Relaxed surfaces of Rh2Ac5O12 (C2/m)

Miller indices refer to the conventional cell with roughly a = 13.3 Å, b = 6.3 Å, c = 8.0 Å, beta = 107.1°. A slab's termination, or an adsorbate's site, needn't be the most stable one. Unless it was free, the lattice is the bulk crystal's, which may come from another functional.

A (11-2) slab with N added as an adsorbate (15 Ac, 1 N, 36 O and 6 Rh atoms, net moment 3.5 μB), relaxed in RPBE with the first 38 atoms held:
58
Lattice="7.4149 0 0 -0.1668 12.9825 0 0 0 24.8015" pbc="T T F"
O 3.829 2.382 6.812
O 7.078 4.328 6.828
O 4.372 5.161 6.805
Rh 5.366 3.48 7.129
O -0.039 8.863 7.115
O 3.373 10.909 7.12
O 6.421 1.777 7.414
Ac 0.59 6.605 7.732
Ac 4.956 9.14 7.71
Ac 4.597 0.086 7.815
Ac 1.303 2.548 7.824
Ac 1.086 10.883 7.936
O 2.97 7.505 8.282
O 2.149 0.292 8.526
Rh 4.001 5.738 8.603
O 6.047 11.222 8.581
O 2.222 4.76 8.653
O 5.732 6.783 8.683
O 5.015 4.004 8.941
O 1.651 9.821 10.113
O 0.929 6.982 10.191
O 4.467 9.046 10.182
O 4.764 0.551 10.28
O 0.763 2.586 10.256
Rh 2.651 8.089 10.273
O 3.674 6.342 10.562
Ac 2.358 0.704 11.085
Ac 5.401 11.205 11.092
Ac 5.796 2.709 11.151
Ac 1.819 4.714 11.217
Ac 6.024 7.196 11.21
O 0.336 12.058 11.739
O 3.414 2.832 12.045
O 6.827 4.866 12.022
Rh 1.359 10.311 12.028
O 6.958 9.354 12.12
O 3.081 11.419 12.11
O 2.359 8.579 12.189
O 6.474 1.603 13.372
O 5.675 11.722 13.632
O 1.916 0.76 13.668
O 5.261 7.225 13.726
O 2.003 5.23 13.77
Rh 0.005 12.747 13.849
O 1.324 10.368 14.029
Ac 2.801 7.6 14.406
Ac 2.827 2.974 14.486
Ac 6.934 5.368 14.475
Ac 6.302 9.208 14.624
Ac 3.544 11.974 14.62
N 0.8 11.338 14.756
O 5.084 3.791 14.994
Rh 6.158 2.098 15.208
O 0.508 7.509 15.224
O 4.012 9.643 15.24
O 4.44 1.225 15.496
O 0.303 3.175 15.496
O 7.108 0.466 15.578

A (11-2) slab with N added as an adsorbate (15 Ac, 1 N, 36 O and 6 Rh atoms, net moment 0.4 μB), relaxed in RPBE with the first 38 atoms held:
58
Lattice="7.4149 0 0 -0.1668 12.9825 0 0 0 24.8015" pbc="T T F"
O 3.829 2.382 6.812
O 7.078 4.328 6.828
O 4.372 5.161 6.805
Rh 5.366 3.48 7.129
O -0.039 8.863 7.115
O 3.373 10.909 7.12
O 6.421 1.777 7.414
Ac 0.59 6.605 7.732
Ac 4.956 9.14 7.71
Ac 4.597 0.086 7.815
Ac 1.303 2.548 7.824
Ac 1.086 10.883 7.936
O 2.97 7.505 8.282
O 2.149 0.292 8.526
Rh 4.001 5.738 8.603
O 6.047 11.222 8.581
O 2.222 4.76 8.653
O 5.732 6.783 8.683
O 5.015 4.004 8.941
O 1.651 9.821 10.113
O 0.929 6.982 10.191
O 4.467 9.046 10.182
O 4.764 0.551 10.28
O 0.763 2.586 10.256
Rh 2.651 8.089 10.273
O 3.674 6.342 10.562
Ac 2.358 0.704 11.085
Ac 5.401 11.205 11.092
Ac 5.796 2.709 11.151
Ac 1.819 4.714 11.217
Ac 6.024 7.196 11.21
O 0.336 12.058 11.739
O 3.414 2.832 12.045
O 6.827 4.866 12.022
Rh 1.359 10.311 12.028
O 6.958 9.354 12.12
O 3.081 11.419 12.11
O 2.359 8.579 12.189
O 6.632 1.324 13.11
O 1.928 0.622 13.645
O 5.718 11.602 13.617
O 5.389 7.175 13.71
Rh -0.048 12.738 13.67
O 2.066 5.151 13.759
O 1.041 10.883 14.015
Ac 2.942 7.517 14.382
Ac 2.84 2.836 14.479
Ac 7.034 5.311 14.484
Ac 6.494 9.249 14.607
Ac 3.42 11.794 14.585
O 5.205 3.603 15.196
O 0.656 7.478 15.191
O 4.083 9.536 15.195
O 4.492 1.066 15.292
O 0.397 3.025 15.308
O 7.218 0.257 15.46
Rh 6.175 2.009 15.775
N 6.21 1.93 17.413

A (11-2) slab with N added as an adsorbate (15 Ac, 1 N, 36 O and 6 Rh atoms, net moment 2.5 μB), relaxed in RPBE with the first 38 atoms held:
58
Lattice="7.4149 0 0 -0.1668 12.9825 0 0 0 24.8015" pbc="T T F"
O 3.829 2.382 6.812
O 7.078 4.328 6.828
O 4.372 5.161 6.805
Rh 5.366 3.48 7.129
O -0.039 8.863 7.115
O 3.373 10.909 7.12
O 6.421 1.777 7.414
Ac 0.59 6.605 7.732
Ac 4.956 9.14 7.71
Ac 4.597 0.086 7.815
Ac 1.303 2.548 7.824
Ac 1.086 10.883 7.936
O 2.97 7.505 8.282
O 2.149 0.292 8.526
Rh 4.001 5.738 8.603
O 6.047 11.222 8.581
O 2.222 4.76 8.653
O 5.732 6.783 8.683
O 5.015 4.004 8.941
O 1.651 9.821 10.113
O 0.929 6.982 10.191
O 4.467 9.046 10.182
O 4.764 0.551 10.28
O 0.763 2.586 10.256
Rh 2.651 8.089 10.273
O 3.674 6.342 10.562
Ac 2.358 0.704 11.085
Ac 5.401 11.205 11.092
Ac 5.796 2.709 11.151
Ac 1.819 4.714 11.217
Ac 6.024 7.196 11.21
O 0.336 12.058 11.739
O 3.414 2.832 12.045
O 6.827 4.866 12.022
Rh 1.359 10.311 12.028
O 6.958 9.354 12.12
O 3.081 11.419 12.11
O 2.359 8.579 12.189
O 6.65 1.279 13.542
O 1.976 0.607 13.71
O 2.02 5.211 13.718
O 5.354 7.236 13.688
O 5.72 11.571 13.703
Rh 0.074 12.569 13.749
O 1.082 10.826 13.987
Ac 2.903 7.52 14.393
Ac 2.822 2.941 14.507
Ac 6.96 5.377 14.494
Ac 6.44 9.245 14.614
Ac 3.449 11.821 14.589
O 5.04 3.84 15.014
O 0.621 7.514 15.22
O 4.041 9.549 15.232
Rh 6.142 2.078 15.267
O 4.388 1.175 15.407
O 0.346 3.197 15.421
O -0.036 12.757 15.763
N 6.951 0.729 16.291

A (11-2) slab (15 Ac, 36 O and 6 Rh atoms, net moment 3 μB), relaxed in RPBE with the first 38 atoms held:
57
Lattice="7.4149 0 0 -0.1668 12.9825 0 0 0 24.8015" pbc="T T F"
O 3.829 2.382 6.812
O 7.078 4.328 6.828
O 4.372 5.161 6.805
Rh 5.366 3.48 7.129
O -0.039 8.863 7.115
O 3.373 10.909 7.12
O 6.421 1.777 7.414
Ac 0.59 6.605 7.732
Ac 4.956 9.14 7.71
Ac 4.597 0.086 7.815
Ac 1.303 2.548 7.824
Ac 1.086 10.883 7.936
O 2.97 7.505 8.282
O 2.149 0.292 8.526
Rh 4.001 5.738 8.603
O 6.047 11.222 8.581
O 2.222 4.76 8.653
O 5.732 6.783 8.683
O 5.015 4.004 8.941
O 1.651 9.821 10.113
O 0.929 6.982 10.191
O 4.467 9.046 10.182
O 4.764 0.551 10.28
O 0.763 2.586 10.256
Rh 2.651 8.089 10.273
O 3.674 6.342 10.562
Ac 2.358 0.704 11.085
Ac 5.401 11.205 11.092
Ac 5.796 2.709 11.151
Ac 1.819 4.714 11.217
Ac 6.024 7.196 11.21
O 0.336 12.058 11.739
O 3.414 2.832 12.045
O 6.827 4.866 12.022
Rh 1.359 10.311 12.028
O 6.958 9.354 12.12
O 3.081 11.419 12.11
O 2.359 8.579 12.189
O 6.577 1.414 13.361
O 1.955 0.658 13.648
O 5.693 11.618 13.618
O 5.379 7.179 13.72
Rh 0.009 12.663 13.699
O 2.027 5.125 13.775
O 1.04 10.895 14.02
Ac 2.924 7.518 14.364
Ac 2.874 2.868 14.477
Ac 6.995 5.331 14.487
Ac 6.469 9.261 14.591
Ac 3.419 11.796 14.57
O 5.171 3.64 14.886
Rh 6.226 1.938 15.172
O 0.637 7.491 15.18
O 4.049 9.536 15.186
O 7.22 0.256 15.497
O 4.513 1.09 15.474
O 0.348 3.035 15.488

A (11-2) slab with H added as an adsorbate (15 Ac, 1 H, 36 O and 6 Rh atoms, net moment 3.2 μB), relaxed in RPBE with the first 38 atoms held:
58
Lattice="7.4149 0 0 -0.1668 12.9825 0 0 0 24.8015" pbc="T T F"
O 3.829 2.382 6.812
O 7.078 4.328 6.828
O 4.372 5.161 6.805
Rh 5.366 3.48 7.129
O -0.039 8.863 7.115
O 3.373 10.909 7.12
O 6.421 1.777 7.414
Ac 0.59 6.605 7.732
Ac 4.956 9.14 7.71
Ac 4.597 0.086 7.815
Ac 1.303 2.548 7.824
Ac 1.086 10.883 7.936
O 2.97 7.505 8.282
O 2.149 0.292 8.526
Rh 4.001 5.738 8.603
O 6.047 11.222 8.581
O 2.222 4.76 8.653
O 5.732 6.783 8.683
O 5.015 4.004 8.941
O 1.651 9.821 10.113
O 0.929 6.982 10.191
O 4.467 9.046 10.182
O 4.764 0.551 10.28
O 0.763 2.586 10.256
Rh 2.651 8.089 10.273
O 3.674 6.342 10.562
Ac 2.358 0.704 11.085
Ac 5.401 11.205 11.092
Ac 5.796 2.709 11.151
Ac 1.819 4.714 11.217
Ac 6.024 7.196 11.21
O 0.336 12.058 11.739
O 3.414 2.832 12.045
O 6.827 4.866 12.022
Rh 1.359 10.311 12.028
O 6.958 9.354 12.12
O 3.081 11.419 12.11
O 2.359 8.579 12.189
O 6.606 1.36 13.373
O 1.972 0.654 13.737
O 5.392 7.17 13.734
O 5.692 11.602 13.668
Rh 0.023 12.639 13.68
O 2.026 5.129 13.775
O 1.037 10.9 14.004
Ac 2.935 7.524 14.357
Ac 2.853 2.868 14.465
Ac 7.023 5.348 14.484
Ac 6.472 9.262 14.592
Ac 3.436 11.786 14.563
O 5.178 3.645 14.799
Rh 6.172 1.987 15.138
O 0.651 7.494 15.189
O 4.052 9.524 15.199
O 4.499 1.099 15.492
O 0.368 2.989 15.501
O 7.236 0.184 15.679
H 0.649 0.589 15.996

A (11-2) slab with H added as an adsorbate (15 Ac, 1 H, 36 O and 6 Rh atoms, net moment 1.9 μB), relaxed in RPBE with the first 38 atoms held:
58
Lattice="7.4149 0 0 -0.1668 12.9825 0 0 0 24.8015" pbc="T T F"
O 3.829 2.382 6.812
O 7.078 4.328 6.828
O 4.372 5.161 6.805
Rh 5.366 3.48 7.129
O -0.039 8.863 7.115
O 3.373 10.909 7.12
O 6.421 1.777 7.414
Ac 0.59 6.605 7.732
Ac 4.956 9.14 7.71
Ac 4.597 0.086 7.815
Ac 1.303 2.548 7.824
Ac 1.086 10.883 7.936
O 2.97 7.505 8.282
O 2.149 0.292 8.526
Rh 4.001 5.738 8.603
O 6.047 11.222 8.581
O 2.222 4.76 8.653
O 5.732 6.783 8.683
O 5.015 4.004 8.941
O 1.651 9.821 10.113
O 0.929 6.982 10.191
O 4.467 9.046 10.182
O 4.764 0.551 10.28
O 0.763 2.586 10.256
Rh 2.651 8.089 10.273
O 3.674 6.342 10.562
Ac 2.358 0.704 11.085
Ac 5.401 11.205 11.092
Ac 5.796 2.709 11.151
Ac 1.819 4.714 11.217
Ac 6.024 7.196 11.21
O 0.336 12.058 11.739
O 3.414 2.832 12.045
O 6.827 4.866 12.022
Rh 1.359 10.311 12.028
O 6.958 9.354 12.12
O 3.081 11.419 12.11
O 2.359 8.579 12.189
O 6.632 1.469 13.432
O 5.684 11.627 13.628
O 1.945 0.671 13.654
O 5.388 7.148 13.729
Rh -0.001 12.687 13.712
O 2.021 5.122 13.765
O 1.02 10.902 14.02
Ac 2.926 7.513 14.355
Ac 2.943 2.869 14.451
Ac 7.004 5.346 14.478
Ac 3.389 11.769 14.549
Ac 6.467 9.263 14.584
O 5.215 3.61 15.114
O 0.633 7.475 15.184
O 4.058 9.504 15.19
Rh 6.122 1.838 15.297
O 4.404 1.018 15.419
O 7.216 0.258 15.534
O 0.55 3.072 15.691
H 0.588 2.932 16.65

A (11-2) slab with OH added as an adsorbate (15 Ac, 1 H, 37 O and 6 Rh atoms, net moment 1.9 μB), relaxed in RPBE with the first 38 atoms held:
59
Lattice="7.4149 0 0 -0.1668 12.9825 0 0 0 24.8015" pbc="T T F"
O 3.829 2.382 6.812
O 7.078 4.328 6.828
O 4.372 5.161 6.805
Rh 5.366 3.48 7.129
O -0.039 8.863 7.115
O 3.373 10.909 7.12
O 6.421 1.777 7.414
Ac 0.59 6.605 7.732
Ac 4.956 9.14 7.71
Ac 4.597 0.086 7.815
Ac 1.303 2.548 7.824
Ac 1.086 10.883 7.936
O 2.97 7.505 8.282
O 2.149 0.292 8.526
Rh 4.001 5.738 8.603
O 6.047 11.222 8.581
O 2.222 4.76 8.653
O 5.732 6.783 8.683
O 5.015 4.004 8.941
O 1.651 9.821 10.113
O 0.929 6.982 10.191
O 4.467 9.046 10.182
O 4.764 0.551 10.28
O 0.763 2.586 10.256
Rh 2.651 8.089 10.273
O 3.674 6.342 10.562
Ac 2.358 0.704 11.085
Ac 5.401 11.205 11.092
Ac 5.796 2.709 11.151
Ac 1.819 4.714 11.217
Ac 6.024 7.196 11.21
O 0.336 12.058 11.739
O 3.414 2.832 12.045
O 6.827 4.866 12.022
Rh 1.359 10.311 12.028
O 6.958 9.354 12.12
O 3.081 11.419 12.11
O 2.359 8.579 12.189
O 6.738 1.286 13.297
O 5.395 7.192 13.645
O 5.716 11.602 13.625
O 2.016 0.617 13.716
O 1.909 5.047 13.725
Rh 0.103 12.58 13.714
O 1.094 10.817 14.024
O 5.374 3.329 14.107
Ac 3.036 3.05 14.492
Ac 6.844 5.33 14.491
Ac 2.964 7.321 14.585
Ac 6.476 9.221 14.592
Ac 3.446 11.725 14.584
Rh 6.303 1.819 15.012
O 0.592 7.43 15.192
O 4.059 9.505 15.207
O 7.255 0.128 15.523
O 4.663 1.196 15.619
O 0.07 2.963 15.782
O 4.021 5.358 15.903
H 4.094 5.296 16.869
